Relaxed structures from a DFT study of the bcc Mo(110) / W-terminated W5Si3-type W5Si3(110) junction

They can include metastable forms and reference structures, such as a clean host or a free molecule. Learned potentials proposed many of the starting structures, and made any amorphous part.

The stack (Mo87Si40W72), relaxed in r2SCAN under constraints:
199
Lattice="9.6667 0 0 0 13.485 0 0 0 35" pbc="T T F"
Mo 1.611 0 6.5
Mo 4.833 0 6.5
Mo 8.056 0 6.5
Mo 0 2.248 6.5
Mo 3.222 2.248 6.5
Mo 6.444 2.248 6.5
Mo 1.611 4.495 6.5
Mo 4.833 4.495 6.5
Mo 8.056 4.495 6.5
Mo 0 6.742 6.5
Mo 3.222 6.742 6.5
Mo 6.444 6.742 6.5
Mo 1.611 8.99 6.5
Mo 4.833 8.99 6.5
Mo 8.056 8.99 6.5
Mo 0 11.237 6.5
Mo 3.222 11.237 6.5
Mo 6.444 11.237 6.5
Mo 0 0 8.699
Mo 3.222 0 8.699
Mo 6.444 0 8.699
Mo 1.611 2.248 8.699
Mo 4.833 2.248 8.699
Mo 8.056 2.248 8.699
Mo 0 4.495 8.699
Mo 3.222 4.495 8.699
Mo 6.444 4.495 8.699
Mo 1.611 6.742 8.699
Mo 4.833 6.742 8.699
Mo 8.056 6.742 8.699
Mo 0 8.99 8.699
Mo 3.222 8.99 8.699
Mo 6.444 8.99 8.699
Mo 1.611 11.237 8.699
Mo 4.833 11.237 8.699
Mo 8.056 11.237 8.699
Mo 1.636 0.011 10.905
Mo 4.831 0.013 10.898
Mo 8.065 0.021 10.872
Mo 0.015 2.249 10.903
Mo 3.224 2.25 10.927
Mo 6.456 2.259 10.9
Mo 1.61 4.499 10.92
Mo 4.836 4.504 10.924
Mo 8.06 4.515 10.917
Mo 3.22 6.735 10.912
Mo 6.436 6.734 10.916
Mo 9.662 6.727 10.899
Mo 1.607 8.967 10.907
Mo 4.83 8.964 10.918
Mo 8.044 8.961 10.898
Mo 0.016 11.246 10.866
Mo 3.226 11.238 10.904
Mo 6.422 11.247 10.868
Mo 8.026 11.26 12.914
Mo 4.816 11.248 13.048
Mo 0.076 0.021 13.11
Mo 3.239 0.005 13.142
Mo 6.435 0.052 13.099
Mo 4.862 2.247 13.091
Mo 8.135 2.226 13.059
Mo 3.216 4.51 13.104
Mo 6.5 4.498 13.143
Mo 9.621 4.511 13.119
Mo 1.592 6.722 13.136
Mo 4.823 6.731 13.149
Mo 9.617 8.941 13.078
Mo 3.197 8.963 13.097
Mo 6.461 8.979 13.126
Mo 1.624 11.228 13.056
Mo 1.59 2.249 13.166
Mo 8.015 6.753 13.176
Mo 9.348 11.168 14.947
Mo 6.629 11.315 15.049
Mo 3.245 2.233 15.222
Mo 6.815 2.226 15.159
Mo 1.375 4.523 15.198
Mo 4.952 4.494 15.221
Mo 1.344 8.926 15.21
Mo 4.915 8.979 15.216
Mo 3.185 11.217 15.239
Mo 8.34 0.116 15.368
Mo 3.277 6.734 15.372
Mo 9.451 6.726 15.447
Mo 1.722 13.437 15.448
Mo 4.785 13.478 15.37
Mo 6.441 6.756 15.458
W 0.622 2.39 16.716
W 7.676 4.32 16.7
W 7.812 9.208 16.701
W 5.274 2.402 17.096
W 3.028 4.296 17.104
W 0.766 10.985 17.08
W 5.302 10.993 17.11
W 3.035 9.138 17.152
Si 7.879 6.736 17.587
Si 0.433 13.473 17.622
W 0.555 5.371 17.833
W 7.806 12.075 17.758
Si 5.474 13.449 17.793
W 2.916 1.306 17.91
W 7.78 1.313 17.85
W 5.426 5.381 17.907
Si 2.926 6.711 17.85
W 0.571 8.058 17.904
W 5.456 8.058 17.892
W 3.007 12.147 17.989
Si 9.001 3.345 18.768
Si 1.72 3.31 18.947
Si 6.62 3.373 18.937
Si 9.015 10.06 18.915
Si 6.649 10.049 18.951
Si 4.172 3.342 19.086
Si 1.796 10.073 19.105
Si 4.211 10.071 19.113
W 0.525 1.281 19.874
W 7.833 5.395 19.857
W 7.837 8.001 19.875
W 0.553 12.142 19.926
W 5.394 1.309 19.987
W 2.975 5.356 20.008
W 3 8.034 20.033
W 5.409 12.12 19.995
Si 7.798 13.435 20.038
Si 0.584 6.697 20.068
Si 5.391 6.713 20.081
Si 2.984 13.474 20.108
W 2.941 2.343 21.027
W 7.83 2.353 20.953
W 0.529 4.312 20.959
W 5.431 4.341 21.025
W 0.54 9.078 21.034
W 5.442 9.078 21.048
W 7.832 11.062 20.989
W 2.978 11.099 21.069
Si 0.544 2.239 22.368
Si 5.414 2.239 22.395
Si 2.966 4.438 22.404
Si 7.829 4.434 22.362
W 1.77 6.7 22.411
W 4.194 6.699 22.417
W 6.616 6.701 22.382
W 9.022 6.696 22.384
Si 2.981 8.971 22.416
Si 7.827 8.967 22.378
Si 0.548 11.194 22.39
Si 5.418 11.192 22.406
W 1.765 13.463 22.394
W 4.192 13.463 22.415
W 6.612 13.458 22.398
W 9.022 13.462 22.385
W 2.983 2.348 23.774
W 7.816 2.348 23.774
W 0.566 4.328 23.774
W 5.4 4.328 23.774
W 0.566 9.091 23.774
W 5.4 9.091 23.774
W 2.983 11.071 23.774
W 7.816 11.071 23.774
Si 0.566 6.71 24.703
Si 5.4 6.71 24.703
Si 2.983 13.452 24.703
Si 7.816 13.452 24.703
W 0.566 1.314 24.82
W 5.4 1.314 24.82
W 2.983 5.363 24.82
W 7.816 5.363 24.82
W 2.983 8.056 24.82
W 7.816 8.056 24.82
W 0.566 12.105 24.82
W 5.4 12.105 24.82
Si 1.775 3.338 25.836
Si 4.191 3.338 25.836
Si 6.608 3.338 25.836
Si 9.025 3.338 25.836
Si 1.775 10.081 25.836
Si 4.191 10.081 25.836
Si 6.608 10.081 25.836
Si 9.025 10.081 25.836
W 2.983 1.314 26.852
W 7.816 1.314 26.852
W 0.566 5.363 26.852
W 5.4 5.363 26.852
W 0.566 8.056 26.852
W 5.4 8.056 26.852
W 2.983 12.105 26.852
W 7.816 12.105 26.852
Si 2.983 6.71 26.969
Si 7.816 6.71 26.969
Si 0.566 13.452 26.969
Si 5.4 13.452 26.969
W 0.566 2.348 27.898
W 5.4 2.348 27.898
W 2.983 4.328 27.898
W 7.816 4.328 27.898
W 2.983 9.091 27.898
W 7.816 9.091 27.898
W 0.566 11.071 27.898
W 5.4 11.071 27.898

The stack (Mo90Si40W72), relaxed in r2SCAN under constraints:
202
Lattice="9.6667 0 0 0 13.485 0 0 0 35" pbc="T T F"
Mo 1.611 0 6.5
Mo 4.833 0 6.5
Mo 8.056 0 6.5
Mo 0 2.248 6.5
Mo 3.222 2.248 6.5
Mo 6.444 2.248 6.5
Mo 1.611 4.495 6.5
Mo 4.833 4.495 6.5
Mo 8.056 4.495 6.5
Mo 0 6.742 6.5
Mo 3.222 6.742 6.5
Mo 6.444 6.742 6.5
Mo 1.611 8.99 6.5
Mo 4.833 8.99 6.5
Mo 8.056 8.99 6.5
Mo 0 11.237 6.5
Mo 3.222 11.237 6.5
Mo 6.444 11.237 6.5
Mo 0 0 8.699
Mo 3.222 0 8.699
Mo 6.444 0 8.699
Mo 1.611 2.248 8.699
Mo 4.833 2.248 8.699
Mo 8.056 2.248 8.699
Mo 0 4.495 8.699
Mo 3.222 4.495 8.699
Mo 6.444 4.495 8.699
Mo 1.611 6.742 8.699
Mo 4.833 6.742 8.699
Mo 8.056 6.742 8.699
Mo 0 8.99 8.699
Mo 3.222 8.99 8.699
Mo 6.444 8.99 8.699
Mo 1.611 11.237 8.699
Mo 4.833 11.237 8.699
Mo 8.056 11.237 8.699
Mo 1.596 0 10.884
Mo 4.849 0 10.883
Mo 8.056 0 10.936
Mo 3.222 2.247 10.873
Mo 6.46 2.241 10.914
Mo 9.651 2.242 10.914
Mo 1.599 4.504 10.901
Mo 4.844 4.504 10.9
Mo 8.055 4.509 10.932
Mo 3.222 6.742 10.876
Mo 6.458 6.742 10.93
Mo 9.653 6.743 10.93
Mo 1.6 8.981 10.9
Mo 4.845 8.981 10.9
Mo 8.056 8.975 10.932
Mo 3.222 11.238 10.873
Mo 6.46 11.244 10.914
Mo 9.651 11.244 10.914
Mo 3.222 0 13.01
Mo 1.539 2.229 13.033
Mo 4.903 2.229 13.031
Mo 3.224 4.527 13.009
Mo 3.22 8.958 13.008
Mo 1.542 11.256 13.03
Mo 4.906 11.256 13.031
Mo 6.468 4.509 13.138
Mo 9.645 4.511 13.136
Mo 1.587 6.743 13.133
Mo 4.857 6.741 13.133
Mo 6.467 8.973 13.135
Mo 9.643 8.975 13.137
Mo 6.467 0.001 13.18
Mo 9.644 -0.001 13.18
Mo 8.055 2.26 13.172
Mo 8.056 6.741 13.229
Mo 8.057 11.224 13.171
Mo 3.221 2.164 14.891
Mo 3.224 11.321 14.89
Mo 1.763 4.5 15.176
Mo 4.682 4.499 15.175
Mo 1.76 8.989 15.172
Mo 4.683 8.988 15.173
Mo 0.099 2.206 15.346
Mo 6.341 2.207 15.349
Mo 0.103 11.276 15.35
Mo 6.345 11.277 15.346
Mo 8.057 4.51 15.409
Mo 3.222 6.745 15.358
Mo 8.054 8.973 15.407
Mo 8.056 13.483 15.45
Mo 1.651 0.001 15.579
Mo 4.793 -0.001 15.579
Mo 6.532 6.742 15.551
Mo 9.579 6.74 15.551
W 3.223 2.55 17.271
W 0.646 4.248 17.348
W 5.798 4.247 17.348
W 0.644 9.231 17.347
W 5.8 9.231 17.347
W 3.221 10.93 17.271
W 8.056 2.433 17.379
W 8.055 11.046 17.379
W 3.223 5.366 17.91
W 3.221 8.118 17.871
Si 3.222 13.482 17.858
Si 0.9 6.739 17.955
Si 5.544 6.739 17.955
Si 8.055 13.482 18.049
W 0.802 1.316 18.218
W 5.64 1.316 18.219
W 8.055 5.426 18.242
W 8.055 8.052 18.244
W 0.804 12.163 18.221
W 5.641 12.162 18.22
Si 2.013 3.388 19.295
Si 4.431 3.388 19.296
Si 2.014 10.087 19.294
Si 4.43 10.086 19.293
Si 6.855 3.357 19.379
Si 9.255 3.357 19.38
Si 6.855 10.122 19.379
Si 9.256 10.122 19.379
W 3.222 1.289 20.203
W 3.222 12.189 20.201
W 8.056 1.311 20.303
W 0.818 5.429 20.254
W 5.624 5.43 20.253
Si 3.222 6.742 20.27
W 0.819 8.051 20.254
W 5.627 8.051 20.255
W 8.054 12.168 20.303
Si 8.055 6.738 20.416
Si 0.8 13.482 20.405
Si 5.644 13.482 20.405
W 0.827 2.361 21.343
W 5.617 2.36 21.343
W 3.222 4.389 21.323
W 3.222 9.09 21.323
W 0.828 11.119 21.343
W 5.617 11.119 21.342
W 8.055 4.381 21.355
W 8.055 9.097 21.355
Si 3.223 2.27 22.696
Si 8.056 2.268 22.718
Si 0.808 4.471 22.706
Si 5.635 4.471 22.706
W 2.018 6.738 22.699
W 4.426 6.74 22.699
W 6.841 6.738 22.724
W 9.27 6.741 22.724
Si 0.81 9.008 22.706
Si 5.635 9.008 22.706
Si 3.221 11.209 22.696
Si 8.055 11.21 22.718
W 2.019 13.483 22.709
W 4.425 13.48 22.709
W 6.847 13.483 22.734
W 9.264 13.48 22.734
W 0.805 2.378 24.096
W 5.639 2.378 24.096
W 3.222 4.358 24.096
W 8.055 4.358 24.096
W 3.222 9.12 24.096
W 8.055 9.12 24.096
W 0.805 11.1 24.096
W 5.639 11.1 24.096
Si 3.222 6.739 25.024
Si 8.055 6.739 25.024
Si 0.805 13.482 25.024
Si 5.639 13.482 25.024
W 3.222 1.343 25.141
W 8.055 1.343 25.141
W 0.805 5.393 25.141
W 5.639 5.393 25.141
W 0.805 8.086 25.141
W 5.639 8.086 25.141
W 3.222 12.135 25.141
W 8.055 12.135 25.141
Si 2.014 3.368 26.157
Si 4.43 3.368 26.157
Si 6.847 3.368 26.157
Si 9.264 3.368 26.157
Si 2.014 10.11 26.157
Si 4.43 10.11 26.157
Si 6.847 10.11 26.157
Si 9.264 10.11 26.157
W 0.805 1.343 27.173
W 5.639 1.343 27.173
W 3.222 5.393 27.173
W 8.055 5.393 27.173
W 3.222 8.086 27.173
W 8.055 8.086 27.173
W 0.805 12.135 27.173
W 5.639 12.135 27.173
Si 0.805 6.739 27.291
Si 5.639 6.739 27.291
Si 3.222 13.482 27.291
Si 8.055 13.482 27.291
W 3.222 2.378 28.219
W 8.055 2.378 28.219
W 0.805 4.358 28.219
W 5.639 4.358 28.219
W 0.805 9.12 28.219
W 5.639 9.12 28.219
W 3.222 11.1 28.219
W 8.055 11.1 28.219

One of the parted halves (Mo90), relaxed in r2SCAN with the first 36 atoms held:
90
Lattice="9.6667 0 0 0 13.485 0 0 0 35" pbc="T T F"
Mo 1.611 0 6.5
Mo 4.833 0 6.5
Mo 8.056 0 6.5
Mo 0 2.248 6.5
Mo 3.222 2.248 6.5
Mo 6.444 2.248 6.5
Mo 1.611 4.495 6.5
Mo 4.833 4.495 6.5
Mo 8.056 4.495 6.5
Mo 0 6.742 6.5
Mo 3.222 6.742 6.5
Mo 6.444 6.742 6.5
Mo 1.611 8.99 6.5
Mo 4.833 8.99 6.5
Mo 8.056 8.99 6.5
Mo 0 11.237 6.5
Mo 3.222 11.237 6.5
Mo 6.444 11.237 6.5
Mo 0 0 8.699
Mo 3.222 0 8.699
Mo 6.444 0 8.699
Mo 1.611 2.248 8.699
Mo 4.833 2.248 8.699
Mo 8.056 2.248 8.699
Mo 0 4.495 8.699
Mo 3.222 4.495 8.699
Mo 6.444 4.495 8.699
Mo 1.611 6.742 8.699
Mo 4.833 6.742 8.699
Mo 8.056 6.742 8.699
Mo 0 8.99 8.699
Mo 3.222 8.99 8.699
Mo 6.444 8.99 8.699
Mo 1.611 11.237 8.699
Mo 4.833 11.237 8.699
Mo 8.056 11.237 8.699
Mo 1.613 0 10.903
Mo 4.835 0 10.903
Mo 8.057 0 10.903
Mo 3.22 2.248 10.903
Mo 6.442 2.247 10.903
Mo 9.664 2.247 10.903
Mo 1.613 4.494 10.903
Mo 4.835 4.494 10.903
Mo 8.058 4.495 10.903
Mo 3.219 6.742 10.903
Mo 6.442 6.742 10.903
Mo 9.664 6.742 10.903
Mo 1.613 8.99 10.903
Mo 4.835 8.99 10.903
Mo 8.057 8.989 10.903
Mo 3.22 11.237 10.903
Mo 6.442 11.238 10.903
Mo 9.664 11.238 10.903
Mo -0.001 -0.001 13.125
Mo 3.221 0 13.124
Mo 6.444 -0.001 13.124
Mo 1.61 2.247 13.125
Mo 4.832 2.247 13.124
Mo 8.055 2.248 13.124
Mo -0.001 4.494 13.124
Mo 3.221 4.495 13.124
Mo 6.444 4.495 13.124
Mo 1.61 6.742 13.124
Mo 4.832 6.742 13.123
Mo 8.055 6.742 13.124
Mo 0 8.99 13.124
Mo 3.221 8.989 13.124
Mo 6.444 8.99 13.123
Mo 1.61 11.237 13.124
Mo 4.832 11.237 13.124
Mo 8.055 11.236 13.124
Mo 1.613 -0.001 15.199
Mo 4.837 0 15.199
Mo 8.058 -0.001 15.199
Mo 3.219 2.245 15.2
Mo 6.44 2.247 15.2
Mo 9.662 2.248 15.2
Mo 1.614 4.494 15.2
Mo 4.836 4.494 15.199
Mo 8.057 4.492 15.2
Mo 3.219 6.741 15.199
Mo 6.44 6.742 15.199
Mo 9.662 6.742 15.199
Mo 1.614 8.989 15.2
Mo 4.836 8.989 15.2
Mo 8.057 8.99 15.2
Mo 3.218 11.237 15.2
Mo 6.44 11.236 15.199
Mo 9.662 11.236 15.2

One of the parted halves (Si40W72), relaxed in r2SCAN with the first 48 atoms held:
112
Lattice="9.6667 0 0 0 13.485 0 0 0 35" pbc="T T F"
W 0.805 2.378 24.096
W 5.639 2.378 24.096
W 3.222 4.358 24.096
W 8.055 4.358 24.096
W 3.222 9.12 24.096
W 8.055 9.12 24.096
W 0.805 11.1 24.096
W 5.639 11.1 24.096
Si 3.222 6.739 25.024
Si 8.055 6.739 25.024
Si 0.805 13.482 25.024
Si 5.639 13.482 25.024
W 3.222 1.343 25.141
W 8.055 1.343 25.141
W 0.805 5.393 25.141
W 5.639 5.393 25.141
W 0.805 8.086 25.141
W 5.639 8.086 25.141
W 3.222 12.135 25.141
W 8.055 12.135 25.141
Si 2.014 3.368 26.157
Si 4.43 3.368 26.157
Si 6.847 3.368 26.157
Si 9.264 3.368 26.157
Si 2.014 10.11 26.157
Si 4.43 10.11 26.157
Si 6.847 10.11 26.157
Si 9.264 10.11 26.157
W 0.805 1.343 27.173
W 5.639 1.343 27.173
W 3.222 5.393 27.173
W 8.055 5.393 27.173
W 3.222 8.086 27.173
W 8.055 8.086 27.173
W 0.805 12.135 27.173
W 5.639 12.135 27.173
Si 0.805 6.739 27.291
Si 5.639 6.739 27.291
Si 3.222 13.482 27.291
Si 8.055 13.482 27.291
W 3.222 2.378 28.219
W 8.055 2.378 28.219
W 0.805 4.358 28.219
W 5.639 4.358 28.219
W 0.805 9.12 28.219
W 5.639 9.12 28.219
W 3.222 11.1 28.219
W 8.055 11.1 28.219
W 3.225 2.54 17.433
W 8.059 2.539 17.433
W 0.807 4.194 17.433
W 5.64 4.195 17.433
W 0.807 9.284 17.433
W 5.64 9.284 17.433
W 3.223 10.936 17.432
W 8.055 10.936 17.433
Si 0.807 6.739 17.76
Si 5.64 6.739 17.76
Si 3.224 13.48 17.759
Si 8.056 13.48 17.76
W 0.807 1.329 18.267
W 5.64 1.329 18.267
W 3.226 5.406 18.267
W 8.059 5.406 18.267
W 3.222 8.073 18.267
W 8.056 8.073 18.267
W 0.808 12.147 18.267
W 5.641 12.147 18.267
Si 2.016 3.368 19.369
Si 4.432 3.367 19.369
Si 6.849 3.368 19.369
Si 9.266 3.368 19.369
Si 2.015 10.11 19.37
Si 4.431 10.11 19.369
Si 6.848 10.11 19.37
Si 9.265 10.11 19.369
W 3.223 1.258 20.212
W 8.056 1.258 20.212
W 0.808 5.477 20.212
W 5.641 5.478 20.212
W 0.806 8 20.212
W 5.639 8 20.213
W 3.224 12.22 20.212
W 8.057 12.22 20.212
Si 3.223 6.739 20.422
Si 8.056 6.739 20.422
Si 0.806 13.481 20.422
Si 5.64 13.481 20.422
W 0.806 2.354 21.323
W 5.639 2.354 21.323
W 3.224 4.382 21.323
W 8.057 4.382 21.323
W 3.222 9.096 21.324
W 8.056 9.097 21.324
W 0.807 11.124 21.324
W 5.64 11.124 21.324
Si 3.224 2.267 22.698
Si 8.056 2.267 22.698
Si 0.806 4.468 22.697
Si 5.639 4.468 22.697
W 2.01 6.738 22.715
W 4.435 6.74 22.715
W 6.843 6.738 22.715
W 9.269 6.74 22.716
Si 0.806 9.009 22.698
Si 5.64 9.009 22.698
Si 3.222 11.211 22.698
Si 8.055 11.211 22.698
W 2.019 13.483 22.715
W 4.427 13.481 22.715
W 6.852 13.483 22.716
W 9.26 13.481 22.715
